Relaxed point defects in YPd2Ga (Pnma)

Each is one defect in a periodic cell, named by the atoms that it adds and removes. Nearby atoms may have rearranged, and its site needn't be the most stable one. Unless it was free, the lattice is the bulk crystal's, which may come from another functional.

One interstitial H atom (Ga4HPd8Y4), relaxed in r2SCAN with the lattice free:
17
Lattice="-0.006 -0.0161 -5.5704 -0.0413 -7.1467 -5.5911 -7.4121 -0.0522 -5.5786" pbc="T T T"
Pd -6.115 -6.853 -13.529
Ga -4.621 -5.409 -12.009
Pd -2.428 -6.836 -11.742
Pd -5.08 -3.283 -10.694
Y -7.239 -5.439 -10.428
Y -3.531 -5.405 -9.235
Ga -6.589 -1.893 -9.21
Pd -1.373 -3.259 -8.964
Pd -6.117 -4.049 -7.947
Ga -0.924 -5.416 -7.657
Y -3.95 -1.862 -7.657
H -5.733 -0.863 -6.617
Y -0.318 -1.897 -6.442
Pd -2.41 -4.002 -6.165
Pd -5.075 -0.429 -5.048
Ga -2.874 -1.838 -4.865
Pd -1.353 -0.426 -3.374
